Relaxed structures: Fm-3m HfN(100) on Pbcn W2C(111)

10 cells of HfN(100) on 2 of W2C(111), with [01-3] along [10-1]; the film is strained by +0.5% and −4.3% in the plane and +0.8% along its normal. The learned potential PET-MAD placed the film on the substrate, for up to three pairs of terminations. DFT then relaxed up to 6 Å on each side of the interface, with the rest of the substrate held and the rest of the film rigid, and the same atoms of each slab alone.

The interface (32 C, 60 Hf, 60 N and 64 W atoms), relaxed in r2SCAN+rVV10:
216
Lattice="7.0081 0 0 0.6912 13.9885 0 0 0 38.4" pbc="T T F"
C 1.949 1.044 6.949
C 5.799 8.038 6.949
W 1.748 3.14 7.021
W 5.598 10.134 7.021
C 0.426 4.691 7.097
C 4.276 11.685 7.097
W 4.013 1.179 7.222
W 0.855 8.173 7.222
W 6.96 0.94 7.605
W 3.801 7.934 7.605
C 5.487 2.454 7.77
C 3.947 5.856 7.756
W 6.036 6.046 7.751
C 2.328 9.448 7.77
C 0.789 12.85 7.756
W 2.877 13.04 7.751
W 1.878 5.849 8.112
W 5.728 12.843 8.112
W 4.026 3.86 8.344
W 0.867 10.854 8.344
W 6.877 3.543 8.857
W 3.718 10.537 8.857
W 2.16 1.665 9.167
W 6.01 8.659 9.167
W 5.043 1.383 9.723
W 1.884 8.377 9.723
W 4.084 6.45 9.951
W 0.925 13.444 9.951
C 3.601 2.844 10.158
C 2.002 6.293 10.155
C 7.45 9.838 10.158
C 5.851 13.287 10.155
W 6.914 6.162 10.359
W 3.756 13.156 10.359
W 2.175 4.263 10.723
W 6.024 11.257 10.723
C 7.094 4.136 10.916
C 3.936 11.13 10.916
C 1.661 0.636 10.952
C 5.511 7.63 10.952
W 5.009 4.026 11.157
W 1.851 11.02 11.157
W 0.198 2.099 11.405
W 4.048 9.093 11.405
W 3.115 1.777 11.943
W 6.965 8.771 11.943
W 2.117 6.916 12.18
W 5.967 13.91 12.18
W 5.027 6.608 12.734
W 1.867 13.586 12.722
W 4.064 11.658 12.933
W 7.228 4.698 12.951
C 6.731 1.039 13.166
C 5.146 4.558 13.205
C 3.582 8.038 13.23
C 1.974 11.513 13.162
W 3.05 4.439 13.395
W 6.892 11.369 13.388
W 5.318 2.525 13.682
W 2.18 9.51 13.755
C 3.229 2.416 13.938
C 5.492 12.883 13.916
C 1.637 5.917 13.986
C 7.09 9.366 14.005
W 1.13 2.223 14.144
W 4.988 9.229 14.275
W 3.355 0.346 14.41
W 7.144 7.296 14.47
W 6.244 0.01 14.949
W 3.141 6.975 15.07
W 2.156 12.115 15.162
W 5.197 5.195 15.252
W 4.991 11.83 15.632
W 1.177 4.858 15.754
W 3.38 2.928 15.941
W 7.378 9.929 16.036
C 1.241 2.801 16.082
C 3.565 13.312 16.156
C 6.687 6.228 16.343
C 5.247 9.812 16.319
W 6.148 2.606 16.399
W 3.134 9.645 16.554
W 1.424 0.787 16.663
W 5.343 7.781 16.817
W 4.333 0.531 17.044
W 1.187 7.526 17.046
C 4.661 4.025 17.07
C 1.768 11.106 17.133
C 6.381 0.712 17.158
C 3.269 7.673 17.285
W 7.359 12.636 17.268
W 3.266 5.513 17.568
W 6.239 4.878 17.905
W 3.268 12.317 17.914
W 5.659 10.94 18.049
W 1.503 3.237 18.051
Hf 2.464 7.848 19.575
Hf 2.112 0.787 19.678
Hf 6.42 2.19 19.739
Hf 3.714 3.607 19.831
Hf 6.742 9.128 19.849
Hf 5.526 13.381 19.824
Hf 1.151 11.944 19.91
Hf 1.04 5.154 20.021
N 3.144 5.799 20.026
Hf 5.228 6.488 19.971
N 4.268 1.524 20.082
N 1.541 2.917 20.125
N 5.842 4.337 20.061
Hf 3.882 10.502 20.128
N 3.323 12.681 20.073
N 6.974 0.145 20.158
N 0.402 7.163 20.249
N 4.534 8.478 20.228
N 1.8 9.853 20.166
N 6.019 11.222 20.166
N 2.111 0.813 22.234
N 6.388 2.221 22.235
Hf 1.529 2.895 22.25
N 3.675 3.628 22.203
N 5.518 13.399 22.229
Hf 6.972 0.118 22.302
Hf 4.251 1.51 22.279
Hf 5.814 4.311 22.256
N 0.94 5.013 22.29
Hf 3.081 5.73 22.32
N 5.212 6.403 22.27
N 6.709 9.205 22.287
N 3.963 10.605 22.326
Hf 6.111 11.294 22.305
N 1.233 11.996 22.256
Hf 3.373 12.726 22.28
Hf 7.351 7.127 22.38
N 2.462 7.806 22.358
Hf 4.592 8.493 22.384
Hf 1.818 9.875 22.374
N 6.982 0.124 24.622
Hf 2.111 0.818 24.586
N 4.248 1.516 24.604
Hf 6.387 2.209 24.585
N 1.515 2.909 24.589
Hf 3.651 3.604 24.574
N 5.788 4.303 24.585
Hf 0.923 5 24.583
N 3.052 5.707 24.607
Hf 5.191 6.401 24.587
Hf 2.453 7.803 24.629
Hf 6.728 9.209 24.61
N 1.855 9.909 24.646
Hf 3.986 10.611 24.588
N 6.126 11.314 24.614
Hf 1.251 12.02 24.594
N 3.39 12.71 24.595
Hf 5.528 13.417 24.579
N 7.333 7.108 24.659
N 4.583 8.505 24.664
Hf 6.98 0.115 26.883
N 2.109 0.815 26.883
Hf 4.246 1.514 26.883
N 6.383 2.214 26.883
Hf 1.512 2.913 26.883
N 3.649 3.612 26.883
Hf 5.786 4.312 26.883
N 0.915 5.011 26.883
Hf 3.052 5.711 26.883
N 5.189 6.41 26.883
Hf 7.325 7.11 26.883
N 2.454 7.809 26.883
Hf 4.591 8.508 26.883
N 6.728 9.208 26.883
Hf 1.857 9.907 26.883
N 3.994 10.607 26.883
Hf 6.131 11.306 26.883
N 1.26 12.006 26.883
Hf 3.397 12.705 26.883
N 5.534 13.404 26.883
Hf 2.109 0.814 29.148
Hf 6.383 2.212 29.148
Hf 3.649 3.611 29.148
Hf 0.914 5.01 29.148
Hf 5.189 6.409 29.148
Hf 2.454 7.808 29.148
Hf 6.728 9.207 29.148
Hf 3.994 10.606 29.148
Hf 1.26 12.005 29.148
Hf 5.534 13.403 29.148
N 6.981 0.114 29.161
N 4.247 1.513 29.161
N 1.513 2.912 29.161
N 5.787 4.311 29.161
N 3.053 5.71 29.161
N 7.327 7.108 29.161
N 4.593 8.507 29.161
N 1.859 9.906 29.161
N 6.133 11.305 29.161
N 3.398 12.704 29.161
Hf 6.982 0.115 31.321
Hf 4.248 1.514 31.321
Hf 1.513 2.913 31.321
Hf 5.787 4.312 31.321
Hf 3.053 5.71 31.321
Hf 7.327 7.109 31.321
Hf 4.593 8.508 31.321
Hf 1.859 9.907 31.321
Hf 6.133 11.306 31.321
Hf 3.399 12.705 31.321
N 2.11 0.814 31.541
N 6.384 2.213 31.541
N 3.65 3.612 31.541
N 0.916 5.011 31.541
N 5.19 6.41 31.541
N 2.456 7.808 31.541
N 6.73 9.207 31.541
N 3.996 10.606 31.541
N 1.262 12.005 31.541
N 5.536 13.404 31.541

The strained slab of Fm-3m HfN(100) alone (60 Hf and 60 N atoms), relaxed in r2SCAN+rVV10:
120
Lattice="7.0081 0 0 0.6912 13.9885 0 0 0 25.6" pbc="T T F"
N 7.003 0.1 7.042
N 4.269 1.499 7.042
N 1.535 2.898 7.042
N 5.809 4.297 7.042
N 3.075 5.696 7.042
N 7.349 7.094 7.042
N 4.614 8.493 7.042
N 1.88 9.892 7.042
N 6.154 11.291 7.042
N 3.42 12.69 7.042
Hf 2.132 0.8 7.221
Hf 6.406 2.199 7.221
Hf 3.672 3.597 7.221
Hf 0.938 4.996 7.222
Hf 5.212 6.395 7.222
Hf 2.478 7.794 7.222
Hf 6.752 9.193 7.221
Hf 4.017 10.592 7.221
Hf 1.283 11.991 7.221
Hf 5.557 13.389 7.221
N 2.132 0.8 9.33
N 6.406 2.199 9.33
N 3.672 3.598 9.33
N 0.938 4.997 9.33
N 5.212 6.396 9.33
N 2.478 7.794 9.33
N 6.752 9.193 9.33
N 4.017 10.592 9.33
N 1.283 11.991 9.33
N 5.557 13.39 9.33
Hf 7.003 0.101 9.44
Hf 4.269 1.5 9.44
Hf 1.535 2.898 9.44
Hf 5.809 4.297 9.44
Hf 3.075 5.696 9.44
Hf 7.349 7.095 9.44
Hf 4.614 8.494 9.44
Hf 1.88 9.893 9.44
Hf 6.154 11.291 9.44
Hf 3.42 12.69 9.44
Hf 2.132 0.8 11.601
Hf 6.406 2.199 11.601
Hf 3.672 3.598 11.601
Hf 0.938 4.997 11.601
Hf 5.212 6.396 11.601
Hf 2.478 7.795 11.601
Hf 6.752 9.194 11.601
Hf 4.018 10.592 11.601
Hf 1.283 11.991 11.601
Hf 5.557 13.39 11.601
N 7.003 0.101 11.721
N 4.269 1.5 11.721
N 1.535 2.899 11.721
N 5.809 4.298 11.721
N 3.075 5.697 11.721
N 7.349 7.095 11.721
N 4.615 8.494 11.721
N 1.881 9.893 11.721
N 6.154 11.292 11.721
N 3.42 12.691 11.721
Hf 7.003 0.101 13.931
N 2.132 0.8 13.931
Hf 4.269 1.5 13.931
N 6.406 2.199 13.931
Hf 1.535 2.899 13.931
N 3.672 3.598 13.931
Hf 5.809 4.298 13.931
N 0.938 4.997 13.931
Hf 3.075 5.697 13.931
N 5.212 6.396 13.931
Hf 7.349 7.095 13.931
N 2.478 7.795 13.931
Hf 4.615 8.494 13.931
N 6.752 9.194 13.931
Hf 1.881 9.893 13.931
N 4.018 10.592 13.931
Hf 6.155 11.292 13.931
N 1.283 11.991 13.931
Hf 3.42 12.691 13.931
N 5.557 13.39 13.931
N 7.005 0.1 16.208
Hf 2.132 0.799 16.195
N 4.27 1.499 16.208
Hf 6.406 2.198 16.195
N 1.536 2.898 16.208
Hf 3.672 3.597 16.195
N 5.81 4.296 16.208
Hf 0.938 4.996 16.195
N 3.076 5.695 16.208
Hf 5.212 6.395 16.195
N 7.35 7.094 16.208
Hf 2.478 7.794 16.195
N 4.616 8.493 16.208
Hf 6.752 9.193 16.195
N 1.882 9.892 16.208
Hf 4.018 10.591 16.195
N 6.156 11.291 16.208
Hf 1.283 11.99 16.195
N 3.422 12.69 16.208
Hf 5.557 13.389 16.195
Hf 7.005 0.101 18.368
Hf 4.271 1.5 18.368
Hf 1.537 2.898 18.368
Hf 5.811 4.297 18.368
Hf 3.077 5.696 18.368
Hf 7.351 7.095 18.368
Hf 4.616 8.494 18.368
Hf 1.882 9.893 18.368
Hf 6.156 11.292 18.368
Hf 3.422 12.691 18.368
N 2.134 0.8 18.588
N 6.408 2.199 18.588
N 3.674 3.598 18.588
N 0.939 4.996 18.588
N 5.213 6.395 18.588
N 2.479 7.794 18.588
N 6.753 9.193 18.588
N 4.019 10.592 18.588
N 1.285 11.991 18.588
N 5.559 13.389 18.588

The interface (32 C, 60 Hf, 60 N and 64 W atoms), relaxed in r2SCAN+rVV10:
216
Lattice="7.0081 0 0 0.6912 13.9885 0 0 0 38.4" pbc="T T F"
W 2.164 1.686 6.822
W 6.013 8.68 6.822
W 4.957 1.338 7.333
W 1.798 8.332 7.333
C 3.628 2.968 7.37
C 2.015 6.231 7.352
C 7.478 9.962 7.37
C 5.865 13.226 7.352
W 4.041 6.448 7.553
W 0.882 13.442 7.553
W 7.004 6.199 7.928
W 3.845 13.193 7.928
W 2.134 4.277 8.123
W 5.984 11.271 8.123
C 7.048 4.157 8.156
C 3.889 11.151 8.156
C 1.646 0.659 8.428
C 5.495 7.653 8.428
W 4.998 4.066 8.496
W 1.84 11.061 8.496
W 0.145 2.177 8.716
W 3.995 9.171 8.716
W 3.134 1.812 9.377
W 6.984 8.806 9.377
W 2.156 6.933 9.572
W 6.006 13.927 9.572
W 5.036 6.616 10.15
W 1.878 13.61 10.15
W 0.239 4.709 10.359
W 4.089 11.703 10.359
C 6.756 1.104 10.562
C 5.158 4.551 10.555
C 3.598 8.099 10.562
C 2 11.545 10.555
W 3.066 4.438 10.767
W 6.916 11.433 10.767
W 5.336 2.534 11.128
W 2.177 9.528 11.128
C 3.243 2.419 11.38
C 1.658 5.897 11.359
C 7.092 9.413 11.38
C 5.508 12.892 11.359
W 1.146 2.286 11.572
W 4.996 9.28 11.572
W 3.36 0.355 11.831
W 7.21 7.349 11.831
W 6.273 0.038 12.363
W 3.115 7.032 12.363
W 5.276 5.177 12.6
W 2.117 12.171 12.6
W 1.182 4.87 13.127
W 5.036 11.871 13.142
W 3.393 2.948 13.369
W 7.259 9.955 13.379
C 1.286 2.793 13.586
C 6.748 6.306 13.589
C 5.15 9.818 13.596
C 3.584 13.294 13.631
W 6.211 2.648 13.808
W 3.049 9.672 13.805
W 5.337 7.791 14.079
W 1.498 0.787 14.175
C 6.413 0.647 14.447
C 4.829 4.117 14.382
C 3.25 7.665 14.362
C 1.667 11.139 14.423
W 1.139 7.536 14.571
W 4.315 0.494 14.666
W 3.382 5.606 14.759
W 7.197 12.553 14.871
W 6.254 5.301 15.391
W 3.101 12.298 15.478
W 1.462 3.416 15.589
W 5.165 10.438 15.608
W 4.411 3.081 16.18
W 1.286 10.11 16.255
W 3.336 8.175 16.369
W 6.598 1.15 16.483
C 2.894 4.621 16.456
C 6.695 11.501 16.596
W 6.248 7.89 16.708
C 1.313 8.068 16.698
C 4.545 1.063 16.804
W 2.471 0.959 16.862
W 1.435 6.064 17.111
W 5.288 12.995 17.142
W 4.341 5.833 17.377
W 6.613 3.833 17.545
C 4.646 9.195 17.507
C 1.056 2.346 17.606
C 6.409 5.979 17.632
C 3.138 13.001 17.577
W 0.996 12.602 17.819
W 3.443 10.877 17.873
W 6.339 10.114 18.106
W 2.662 3.608 18.183
Hf 6.884 7.47 19.656
Hf 6.491 0.566 19.756
Hf 2.495 6.105 19.901
Hf 4.097 8.889 19.873
Hf 1.417 10.338 19.931
Hf 2.934 13.194 19.871
Hf 5.27 4.727 20.007
N 4.689 6.84 20.115
N 3.546 11.076 20.132
Hf 5.684 11.84 20.071
Hf 3.719 1.912 20.165
Hf 0.868 3.318 20.166
N 3.062 4.01 20.249
N 1.954 8.215 20.192
N 6.234 9.601 20.178
N 0.831 12.514 20.15
N 5.065 13.884 20.202
N 1.527 1.207 20.314
N 5.785 2.564 20.265
N 0.364 5.478 20.355
N 5.25 4.736 22.349
N 2.541 6.146 22.344
N 4.088 8.938 22.285
Hf 6.237 9.625 22.326
N 1.364 10.345 22.31
Hf 3.491 11.034 22.346
N 5.641 11.733 22.337
N 2.904 13.13 22.34
N 6.452 0.538 22.387
N 3.701 1.945 22.392
N 0.974 3.342 22.412
Hf 3.108 4.053 22.401
Hf 0.397 5.474 22.444
Hf 4.682 6.845 22.387
N 6.81 7.553 22.368
Hf 1.938 8.229 22.382
Hf 0.782 12.454 22.39
Hf 5.03 13.826 22.449
Hf 1.565 1.215 22.459
Hf 5.848 2.636 22.453
Hf 6.467 0.538 24.697
N 1.59 1.244 24.737
Hf 3.727 1.943 24.675
N 5.863 2.645 24.735
Hf 0.986 3.349 24.69
N 3.128 4.049 24.707
Hf 5.264 4.758 24.678
N 0.398 5.451 24.736
Hf 2.538 6.16 24.679
N 4.678 6.852 24.696
Hf 6.815 7.549 24.684
N 1.944 8.247 24.698
Hf 4.081 8.94 24.66
N 6.219 9.64 24.668
Hf 1.35 10.335 24.665
N 3.481 11.032 24.668
Hf 5.62 11.734 24.653
N 0.746 12.431 24.686
Hf 2.882 13.125 24.678
N 5.024 13.835 24.725
N 6.466 0.549 26.968
Hf 1.595 1.249 26.968
N 3.732 1.948 26.968
Hf 5.869 2.648 26.968
N 0.997 3.347 26.968
Hf 3.134 4.047 26.968
N 5.271 4.746 26.968
Hf 0.4 5.445 26.968
N 2.537 6.145 26.968
Hf 4.674 6.844 26.968
N 6.811 7.544 26.968
Hf 1.94 8.243 26.968
N 4.077 8.943 26.968
Hf 6.214 9.642 26.968
N 1.343 10.341 26.968
Hf 3.48 11.041 26.968
N 5.617 11.74 26.968
Hf 0.746 12.44 26.968
N 2.883 13.139 26.968
Hf 5.02 13.838 26.968
Hf 6.466 0.548 29.232
N 1.596 1.248 29.246
Hf 3.731 1.947 29.232
N 5.87 2.647 29.246
Hf 0.997 3.346 29.232
N 3.136 4.045 29.246
Hf 5.271 4.745 29.232
N 0.402 5.444 29.246
Hf 2.537 6.144 29.232
N 4.676 6.843 29.246
Hf 6.811 7.543 29.232
N 1.941 8.242 29.246
Hf 4.077 8.941 29.232
N 6.215 9.641 29.246
Hf 1.343 10.34 29.232
N 3.481 11.04 29.246
Hf 5.617 11.739 29.232
N 0.747 12.438 29.246
Hf 2.883 13.138 29.232
N 5.021 13.837 29.246
Hf 1.596 1.249 31.405
Hf 5.87 2.647 31.405
Hf 3.136 4.046 31.405
Hf 0.402 5.445 31.405
Hf 4.676 6.844 31.405
Hf 1.942 8.243 31.405
Hf 6.216 9.642 31.405
Hf 3.482 11.04 31.405
Hf 0.748 12.439 31.405
Hf 5.022 13.838 31.405
N 6.467 0.549 31.625
N 3.733 1.948 31.625
N 0.999 3.347 31.625
N 5.273 4.745 31.625
N 2.539 6.144 31.625
N 6.813 7.543 31.625
N 4.079 8.942 31.625
N 1.345 10.341 31.625
N 5.619 11.74 31.625
N 2.884 13.138 31.625

The interface (32 C, 60 Hf, 60 N and 64 W atoms), relaxed in r2SCAN+rVV10:
216
Lattice="7.0081 0 0 0.6912 13.9885 0 0 0 38.4" pbc="T T F"
W 6.902 3.112 6.842
W 3.744 10.106 6.842
W 2.059 1.799 7.126
W 5.909 8.794 7.126
W 5.034 1.453 7.632
W 1.875 8.447 7.632
C 1.994 6.335 7.709
C 5.844 13.329 7.709
C 3.585 2.937 7.771
C 7.435 9.931 7.771
W 4.034 6.47 7.923
W 0.875 13.464 7.923
W 6.995 6.253 8.259
W 3.836 13.247 8.259
W 2.186 4.358 8.439
W 6.035 11.352 8.439
C 7.049 4.203 8.586
C 3.89 11.197 8.586
C 1.667 0.682 8.749
C 5.517 7.676 8.749
W 4.931 4.109 8.853
W 1.772 11.103 8.853
W 0.198 2.153 9.223
W 4.048 9.147 9.223
W 3.128 1.814 9.744
W 6.977 8.808 9.744
W 2.136 6.945 9.941
W 5.986 13.939 9.941
W 5.05 6.62 10.505
W 1.891 13.614 10.505
W 0.244 4.713 10.683
W 4.094 11.707 10.683
C 5.164 4.555 10.926
C 2.005 11.55 10.926
C 6.742 1.069 10.984
C 3.584 8.063 10.984
W 3.068 4.44 11.137
W 6.918 11.434 11.137
W 5.335 2.544 11.498
W 2.176 9.538 11.498
C 3.246 2.414 11.745
C 1.651 5.894 11.717
C 7.096 9.408 11.745
C 5.501 12.888 11.717
W 1.158 2.277 11.96
W 5.008 9.271 11.96
W 3.351 0.344 12.204
W 7.2 7.338 12.204
W 6.273 0.038 12.735
W 3.115 7.032 12.735
W 5.287 5.179 12.97
W 2.13 12.151 12.98
W 1.168 4.861 13.481
W 5.031 11.836 13.476
W 3.371 2.947 13.739
W 7.257 9.929 13.751
C 1.275 2.809 13.977
C 6.754 6.315 13.982
C 5.153 9.797 13.992
C 3.599 13.295 13.958
W 6.19 2.682 14.169
W 3.06 9.632 14.193
W 1.488 0.787 14.505
W 5.342 7.773 14.527
C 6.397 0.634 14.731
C 4.787 4.152 14.745
C 3.238 7.618 14.807
C 1.674 11.088 14.782
W 4.315 0.55 14.944
W 1.136 7.477 15.079
W 3.282 5.525 15.211
W 7.216 12.529 15.181
W 3.126 12.292 15.732
W 6.259 5.277 15.771
W 1.417 3.391 16
W 5.412 10.411 16
W 4.348 3.092 16.525
W 1.307 10.144 16.628
W 6.564 1.127 16.725
W 3.379 8.093 16.825
W 2.417 0.958 17.126
C 4.504 1.113 17.144
C 2.807 4.449 17.074
W 6.188 7.878 17.103
C 6.827 11.496 17.129
C 1.29 8.102 17.286
W 5.382 13.03 17.299
W 1.388 5.958 17.532
C 3.341 12.979 17.73
C 1.061 2.313 17.85
W 4.279 5.684 17.764
C 4.855 9.314 17.813
C 6.322 5.878 17.894
W 1.244 12.773 17.921
W 6.542 3.651 17.986
W 3.626 10.916 18.008
Hf 4.445 2.433 19.624
Hf 0.22 1.12 19.737
Hf 0.495 8.072 19.758
Hf 1.743 3.847 19.903
Hf 3.591 13.627 19.893
Hf 6.271 12.248 19.97
Hf 5.997 5.354 20.128
N 1.152 6.019 20.148
Hf 3.226 6.697 20.146
Hf 4.792 9.383 20.063
N 1.419 12.99 20.13
N 6.545 3.188 20.163
N 3.839 4.512 20.174
N 6.859 10.104 20.247
Hf 1.919 10.778 20.158
N 4.104 11.489 20.185
N 5.04 0.436 20.252
N 2.366 1.774 20.265
N 2.564 8.709 20.291
N 5.434 7.404 20.382
N 0.167 1.075 22.319
N 1.703 3.874 22.277
N 6.295 12.259 22.327
N 3.579 13.652 22.339
Hf 5.036 0.387 22.377
Hf 2.309 1.763 22.401
N 4.445 2.469 22.404
Hf 6.571 3.149 22.366
Hf 3.833 4.533 22.408
N 5.976 5.258 22.391
N 3.245 6.645 22.395
N 0.503 8.057 22.424
N 4.757 9.463 22.396
N 2.026 10.865 22.393
Hf 4.17 11.562 22.39
Hf 1.426 12.986 22.363
Hf 1.111 5.97 22.451
Hf 5.386 7.371 22.495
Hf 2.623 8.753 22.479
Hf 6.89 10.143 22.469
N 5.031 0.375 24.718
Hf 0.163 1.07 24.682
N 2.302 1.766 24.724
Hf 4.432 2.458 24.7
N 6.564 3.157 24.693
Hf 1.694 3.851 24.667
N 3.835 4.555 24.722
Hf 5.975 5.252 24.676
N 1.096 5.959 24.729
Hf 3.235 6.657 24.683
Hf 0.501 8.065 24.718
Hf 4.778 9.467 24.698
N 6.913 10.167 24.745
Hf 2.037 10.868 24.675
N 4.179 11.568 24.704
Hf 6.318 12.275 24.681
N 1.448 12.964 24.689
Hf 3.583 13.667 24.682
N 5.378 7.359 24.772
N 2.635 8.763 24.76
Hf 5.03 0.369 26.985
N 0.158 1.069 26.985
Hf 2.295 1.768 26.985
N 4.433 2.467 26.985
Hf 6.57 3.167 26.985
N 1.698 3.866 26.985
Hf 3.835 4.566 26.985
N 5.972 5.265 26.985
Hf 1.101 5.965 26.985
N 3.238 6.664 26.985
Hf 5.375 7.363 26.985
N 0.504 8.063 26.985
Hf 2.641 8.762 26.985
N 4.778 9.462 26.985
Hf 6.915 10.161 26.985
N 2.044 10.86 26.985
Hf 4.181 11.56 26.985
N 6.318 12.259 26.985
Hf 1.447 12.959 26.985
N 3.584 13.658 26.985
Hf 0.158 1.067 29.249
Hf 4.432 2.466 29.249
Hf 1.698 3.865 29.249
Hf 5.972 5.264 29.249
Hf 3.238 6.663 29.249
Hf 0.504 8.062 29.249
Hf 4.778 9.46 29.249
Hf 2.044 10.859 29.249
Hf 6.318 12.258 29.249
Hf 3.584 13.657 29.249
N 5.031 0.368 29.262
N 2.297 1.767 29.262
N 6.571 3.166 29.262
N 3.837 4.564 29.262
N 1.102 5.963 29.262
N 5.376 7.362 29.262
N 2.642 8.761 29.262
N 6.916 10.16 29.262
N 4.182 11.559 29.262
N 1.448 12.957 29.262
Hf 5.031 0.369 31.422
Hf 2.297 1.768 31.422
Hf 6.571 3.167 31.422
Hf 3.837 4.565 31.422
Hf 1.103 5.964 31.422
Hf 5.377 7.363 31.422
Hf 2.643 8.762 31.422
Hf 6.917 10.161 31.422
Hf 4.183 11.56 31.422
Hf 1.448 12.959 31.422
N 0.16 1.068 31.642
N 4.434 2.467 31.642
N 1.7 3.866 31.642
N 5.974 5.264 31.642
N 3.24 6.663 31.642
N 0.505 8.062 31.642
N 4.779 9.461 31.642
N 2.045 10.86 31.642
N 6.319 12.259 31.642
N 3.585 13.658 31.642
